Relaxed structures from a DFT study of Cl on O's site in amorphous In-Zn oxide (In:Zn = 1:1)

They can include metastable forms and reference structures, such as a clean host or a free molecule. Learned potentials proposed many of the starting structures, and made any amorphous part.

A periodic cell (ClIn36O89Zn36, charge +1), relaxed in r2SCAN:
162
Lattice="12.7562 0 0 0 12.7562 0 0 0 12.7562" pbc="T T T"
In 4.594 7.747 0.059
O 0.395 7.009 0.209
O 6.766 7.308 0.335
O 11.061 12.178 0.301
In 8.743 1.534 0.41
O 3.776 11.294 0.462
O 2.063 3.777 0.635
O 6.63 1.817 0.704
Cl 8.809 9.614 0.79
O 10.07 6.04 0.867
In 5.316 0.029 1.026
O 3.435 1.174 0.955
Zn 4.016 4.383 0.971
In 10.801 4.117 1.112
O 3.597 6.199 1.1
In 2.019 12.305 1.085
In 11.224 10.311 1.192
O 0.623 10.51 1.346
O 10.523 2.095 1.379
Zn 11.748 0.627 1.579
O 6.411 11.152 1.588
O 7.281 5.047 1.838
O 0.79 1.19 1.944
Zn 6.607 3.228 2.042
O 8.642 0.389 2.18
O 4.945 8.251 2.161
O 11.43 8.387 2.202
In 0.083 6.849 2.318
O 12.547 4.698 2.409
O 4.723 3.439 2.493
In 1.44 3.408 2.557
In 6.767 7.153 2.585
Zn 5.431 9.996 2.695
In 8.148 11.241 2.735
Zn 3.851 1.761 2.813
O 1.769 7.919 2.964
In 3.566 6.886 3.114
O 10.178 10.628 3.129
In 1.256 9.852 3.197
O 5 0.296 3.253
O 10.137 3.807 3.317
Zn 8.54 4.882 3.327
O 8.683 6.84 3.424
In 9.71 8.595 3.424
O 2.143 11.743 3.355
In 9.692 1.682 3.451
O 7.488 9.275 3.496
O 11.427 0.326 3.625
O 7.494 2.422 3.646
O 2.499 4.907 3.926
O 2.359 2.061 3.992
O 5.392 6.073 3.959
In 0.706 0.709 4.086
Zn 6.63 0.694 4.165
Zn 4.587 4.321 4.189
Zn 3.859 11.866 4.386
In 11.69 4.545 4.472
O 12.626 6.444 4.509
O 4.786 10.148 4.542
Zn 11.209 11.376 4.633
O 12.6 9.736 4.737
O 7.594 11.817 4.716
O 0.049 2.778 4.998
O 8.253 4.907 5.257
O 3.402 7.394 5.341
Zn 1.753 6.331 5.363
Zn 8.703 6.758 5.514
O 10.039 8.308 5.531
In 6.724 9.832 5.487
O 9.496 1.638 5.603
Zn 11.973 7.962 5.599
In 7.709 3.01 5.667
In 2.234 3.315 5.75
O 4.387 3.314 5.777
Zn 5.229 6.666 5.847
O 6.937 7.743 5.813
O 0.521 12.395 5.882
Zn 3.796 9.119 6.092
Zn 0.94 10.428 6.145
O 6.754 1.192 6.178
O 3.839 12.67 6.157
Zn 11.285 2.26 6.265
Zn 4.808 1.579 6.412
O 10.473 11.427 6.445
O 10.99 4.254 6.503
In 8.583 12.538 6.487
O 1.675 5.031 6.814
O 2.651 10.409 6.94
Zn 2.072 0.191 6.955
Zn 9.825 9.584 7.038
O 8.049 10.452 7.053
O 12.521 7.078 7.231
O 5.308 9.605 7.321
Zn 12.477 5.173 7.378
O 2.171 2.129 7.516
Zn 9.336 4.4 7.617
O 9.001 6.317 7.644
Zn 7.279 7.207 7.602
O 7.483 3.551 7.688
O 5.552 6.305 7.824
O 0.01 9.958 7.833
O 11.522 1.278 7.873
In 4.526 11.548 7.937
In 11.968 11.913 7.91
O 4.971 0.981 8.347
Zn 6.832 1.717 8.366
O 8.368 0.455 8.533
Zn 2.176 4.75 8.702
Zn 1.98 9.762 8.711
O 1.077 12.619 8.65
O 3.083 8.102 8.775
Zn 7.37 10.043 8.777
O 0.258 4.009 8.898
In 12.094 8.166 8.887
O 10.134 8.9 8.911
In 0.576 1.917 9.01
Zn 3.652 2.172 9.033
In 6.137 4.613 8.971
O 4.03 4.085 9.072
In 5.064 7.999 9.206
O 7.2 8.164 9.344
O 9.866 3.451 9.361
O 6.002 11.256 9.433
In 10.14 1.236 9.53
In 9.205 6.89 9.606
O 3.242 11.11 9.661
O 11.021 11.927 9.845
O 6.61 2.759 10.08
O 11.272 6.416 10.145
O 0.831 8.786 10.182
Zn 2.058 12.493 10.327
In 11.559 4.163 10.373
O 7.676 5.397 10.353
In 7.434 12.393 10.447
O 2.356 1.695 10.46
Zn 10.287 10.235 10.506
O 11.926 1.778 10.636
Zn 8.344 3.501 10.637
In 2.386 7.401 10.618
O 8.345 10.478 10.622
O 1.973 5.382 10.655
Zn 3.92 4.846 10.91
O 4.505 6.676 10.878
O 8.794 1.003 11.189
O 5.448 9.143 11.335
In 4.547 10.994 11.293
Zn 12.014 12.687 11.453
O 5.698 0.068 11.633
O 9.108 7.476 11.564
In 7.463 8.771 11.585
Zn 5.798 2.132 11.696
O 1.067 11.867 11.854
O 11.49 9.371 11.97
O 4.446 3.455 12.065
O 2.797 8.772 12.133
In 0.919 9.671 12.125
Zn 2.764 2.321 12.247
In 11.163 7.201 12.25
O 12.08 4.436 12.265
O 8.902 3.675 12.499
Zn 1.091 5.202 12.469
In 8.146 5.709 12.693

A periodic cell (ClIn36O89Zn36, charge +1), relaxed in HSE06:
162
Lattice="12.7562 0 0 0 12.7562 0 0 0 12.7562" pbc="T T T"
In 4.577 7.751 0.084
O 0.344 6.944 0.231
O 6.76 7.276 0.317
O 11.074 12.142 0.311
In 8.736 1.55 0.404
O 3.785 11.299 0.4
O 6.635 1.809 0.71
O 2.067 3.773 0.653
O 10.061 6.006 0.822
Cl 8.799 9.6 0.811
O 3.442 1.14 0.947
In 5.32 0.012 1.021
Zn 4.022 4.375 0.971
In 10.815 4.11 1.098
O 3.649 6.196 1.147
In 2.029 12.275 1.071
In 11.227 10.286 1.195
O 0.623 10.475 1.34
O 10.514 2.104 1.367
Zn 11.728 0.623 1.578
O 6.444 11.18 1.61
O 7.295 5.021 1.83
O 0.795 1.127 1.915
Zn 6.599 3.208 2.059
O 8.666 0.414 2.175
O 4.984 8.236 2.171
O 11.39 8.359 2.204
In 0.071 6.857 2.329
O 12.546 4.703 2.409
O 4.716 3.43 2.498
In 6.728 7.048 2.536
In 1.453 3.463 2.572
Zn 5.532 9.963 2.713
Zn 3.836 1.749 2.794
In 8.182 11.282 2.75
O 1.765 7.916 2.964
In 3.57 6.908 3.13
O 10.201 10.631 3.121
In 1.262 9.848 3.189
O 5.011 0.314 3.252
O 10.157 3.812 3.31
Zn 8.567 4.895 3.329
O 2.161 11.718 3.329
In 9.7 1.698 3.447
O 8.621 6.868 3.403
In 9.669 8.613 3.418
O 7.529 9.354 3.54
O 11.427 0.353 3.631
O 7.517 2.44 3.655
O 2.489 4.931 3.925
In 0.717 0.703 4.04
O 2.33 2.09 3.955
O 5.377 6.059 3.97
Zn 6.638 0.716 4.17
Zn 4.54 4.316 4.185
Zn 3.875 11.87 4.373
In 11.696 4.541 4.473
O 12.623 6.432 4.51
O 4.814 10.165 4.521
Zn 11.228 11.386 4.631
O 12.629 9.733 4.733
O 7.632 11.868 4.73
O 0.058 2.796 5.002
O 8.297 4.908 5.264
O 3.411 7.422 5.344
Zn 1.767 6.333 5.366
Zn 8.661 6.784 5.497
O 10.032 8.31 5.512
In 6.747 9.875 5.495
O 9.503 1.648 5.598
Zn 11.962 7.957 5.586
In 7.741 3.015 5.666
In 2.198 3.304 5.754
O 4.326 3.307 5.77
O 6.921 7.77 5.838
O 0.534 12.409 5.835
Zn 5.227 6.69 5.853
Zn 3.84 9.17 6.067
O 6.752 1.229 6.181
Zn 0.933 10.451 6.162
O 3.815 12.679 6.151
Zn 11.295 2.261 6.269
Zn 4.8 1.584 6.401
O 10.492 11.438 6.447
O 10.999 4.259 6.498
In 8.609 12.552 6.494
O 1.671 5.029 6.81
Zn 2.049 0.213 6.943
O 2.653 10.394 6.945
Zn 9.828 9.588 7.034
O 8.075 10.471 7.06
O 12.511 7.091 7.238
O 5.361 9.729 7.261
Zn 12.48 5.182 7.374
O 2.141 2.144 7.526
Zn 9.339 4.427 7.605
Zn 7.265 7.213 7.619
O 7.487 3.561 7.676
O 8.987 6.337 7.665
O 0.007 9.972 7.844
O 11.516 1.27 7.876
O 5.553 6.295 7.856
In 4.515 11.58 7.93
In 11.957 11.911 7.933
O 4.958 0.99 8.333
Zn 6.831 1.711 8.351
O 8.377 0.461 8.532
O 1.063 12.626 8.641
Zn 2.173 4.73 8.696
Zn 2.016 9.755 8.715
Zn 7.265 10.041 8.727
O 3.137 8.113 8.846
O 0.247 4.004 8.9
In 12.102 8.179 8.884
O 10.148 8.888 8.912
In 0.56 1.914 9.02
Zn 3.635 2.17 9.031
In 6.146 4.589 8.96
O 4.036 4.085 9.075
In 5.077 7.896 9.32
O 9.875 3.454 9.358
O 7.168 8.178 9.354
O 5.992 11.298 9.445
In 10.142 1.24 9.533
In 9.209 6.901 9.613
O 3.255 11.134 9.66
O 11.001 11.916 9.842
O 6.612 2.758 10.07
O 11.259 6.414 10.166
O 0.838 8.776 10.176
O 7.669 5.404 10.341
Zn 2.045 12.493 10.32
In 11.551 4.18 10.358
O 2.344 1.693 10.462
Zn 10.261 10.225 10.499
In 7.468 12.377 10.454
O 11.921 1.748 10.622
Zn 8.345 3.51 10.616
In 2.367 7.388 10.644
O 8.323 10.463 10.635
O 1.958 5.383 10.651
Zn 3.889 4.814 10.911
O 4.482 6.643 10.945
O 8.81 0.99 11.195
In 4.594 11.019 11.255
O 5.436 9.137 11.363
Zn 11.997 12.667 11.454
O 5.745 0.061 11.644
O 9.093 7.486 11.557
In 7.456 8.776 11.603
Zn 5.813 2.129 11.699
O 1.064 11.847 11.847
O 11.497 9.356 11.975
O 4.44 3.436 12.069
In 0.916 9.683 12.109
O 12.087 4.329 12.248
O 2.743 8.705 12.186
Zn 2.763 2.304 12.263
In 11.142 7.217 12.258
O 8.878 3.671 12.483
Zn 1.055 5.163 12.461
In 8.143 5.694 12.673

A periodic cell (In36O90Zn36), relaxed in r2SCAN:
162
Lattice="12.7562 0 0 0 12.7562 0 0 0 12.7562" pbc="T T T"
In 8.263 5.853 0.226
O 0.442 7.043 0.164
In 4.743 7.683 0.223
O 11.039 12.239 0.279
In 8.788 1.494 0.351
O 6.67 1.791 0.648
O 2.058 3.763 0.635
O 6.896 7.405 0.726
O 3.89 11.133 0.778
O 3.448 1.053 0.908
Zn 4.019 4.365 0.986
O 10.26 6.141 1.046
In 5.444 12.74 0.977
In 10.822 4.123 1.127
In 11.071 10.321 1.098
O 3.606 6.178 1.165
O 9.133 9.525 1.221
In 2.027 12.222 1.17
O 10.517 2.1 1.342
O 0.556 10.542 1.284
O 6.547 10.938 1.285
Zn 11.765 0.625 1.595
O 7.318 4.99 1.943
O 0.807 1.205 1.952
Zn 6.631 3.196 2.005
O 8.621 0.337 2.107
In 0.072 6.782 2.281
O 4.902 8.278 2.273
Zn 5.006 10.186 2.316
O 12.57 4.653 2.411
O 11.701 8.527 2.378
O 4.735 3.376 2.486
In 8.246 11.098 2.538
In 1.457 3.362 2.569
Zn 3.864 1.685 2.754
In 6.766 7.284 2.913
O 1.724 7.89 2.959
O 5.041 0.205 3.146
In 0.898 9.748 3.149
In 3.525 6.91 3.163
O 10.291 10.68 3.194
O 10.152 3.766 3.328
In 9.766 8.609 3.299
In 9.668 1.63 3.42
Zn 8.559 4.863 3.418
O 1.999 11.671 3.374
O 8.775 6.813 3.49
O 7.59 9.237 3.468
O 11.438 0.377 3.638
O 7.513 2.384 3.619
O 2.409 2.019 3.992
O 2.49 4.87 3.964
O 5.328 6.06 4.024
Zn 6.672 0.625 4.075
In 0.724 0.684 4.101
Zn 4.582 4.283 4.17
O 4.735 10.216 4.3
Zn 3.753 11.882 4.355
In 11.697 4.515 4.487
O 12.61 6.414 4.531
O 7.696 11.809 4.551
Zn 11.211 11.408 4.705
O 12.613 9.734 4.924
O 0.089 2.773 5.02
In 6.725 9.928 5.265
O 8.298 4.888 5.355
Zn 1.712 6.372 5.387
O 3.346 7.474 5.372
Zn 8.784 6.791 5.531
O 10.046 8.347 5.508
O 9.501 1.615 5.588
In 7.716 2.955 5.646
Zn 11.945 7.946 5.62
In 2.239 3.345 5.741
O 6.842 7.766 5.676
O 4.399 3.319 5.798
Zn 5.12 6.704 5.909
Zn 3.855 9.267 5.932
O 0.503 12.406 5.926
O 6.743 1.116 6.104
O 3.74 12.724 6.11
Zn 11.278 2.254 6.275
Zn 0.996 10.449 6.257
Zn 4.83 1.557 6.362
In 8.579 12.511 6.438
O 10.995 4.25 6.519
O 10.505 11.457 6.513
O 1.668 5.06 6.833
O 8.085 10.45 6.895
Zn 2.023 0.297 6.971
Zn 9.822 9.589 7.039
O 5.401 9.971 6.991
O 2.712 10.375 7.04
O 12.529 7.113 7.275
Zn 12.456 5.206 7.391
Zn 7.248 7.179 7.449
O 2.129 2.211 7.547
Zn 9.29 4.476 7.592
O 7.469 3.471 7.651
O 9.013 6.395 7.665
O 5.528 6.318 7.839
O 11.503 1.311 7.909
O 0.096 10.002 7.981
In 4.453 11.613 7.973
In 11.982 11.935 7.968
O 4.955 0.988 8.327
Zn 6.973 9.999 8.346
Zn 6.85 1.67 8.417
O 8.337 0.382 8.522
Zn 2.145 4.764 8.716
O 1.087 12.692 8.689
In 6.106 4.564 8.848
Zn 2.101 9.709 8.812
O 0.214 4.072 8.948
In 12.079 8.205 8.933
O 10.134 8.985 8.949
Zn 3.621 2.181 9.006
In 0.53 1.975 9.059
O 4.006 4.094 9.069
O 3.443 8.236 9.074
O 7.264 8.258 9.098
O 9.777 3.478 9.361
In 10.074 1.261 9.539
O 5.971 11.154 9.451
In 5.351 7.77 9.642
In 9.028 7.082 9.677
O 3.259 11.137 9.776
O 11.013 11.974 9.877
O 6.586 2.793 10.07
O 11.146 6.473 10.14
O 7.537 5.509 10.176
O 0.911 8.682 10.213
In 11.443 4.222 10.362
Zn 2.091 12.548 10.357
O 2.336 1.754 10.466
Zn 10.236 10.291 10.52
In 7.412 12.242 10.476
O 11.866 1.824 10.667
Zn 8.256 3.704 10.658
O 2.026 5.402 10.667
In 2.506 7.404 10.743
Zn 3.921 4.73 10.932
O 8.68 1.025 11.139
O 4.573 6.54 11.146
O 8.455 10.595 11.162
In 4.478 10.73 11.441
Zn 12.041 12.719 11.457
Zn 5.796 2.054 11.641
O 5.717 9.055 11.573
O 5.601 12.72 11.607
O 9.029 7.519 11.724
O 11.502 9.357 11.933
O 1.122 11.878 11.881
O 4.458 3.374 12.114
O 2.947 8.924 12.135
In 0.919 9.65 12.13
O 12.038 4.533 12.237
In 11.174 7.196 12.201
Zn 2.764 2.271 12.283
Zn 1.089 5.184 12.442
O 8.941 3.84 12.485
In 7.713 9.168 12.488
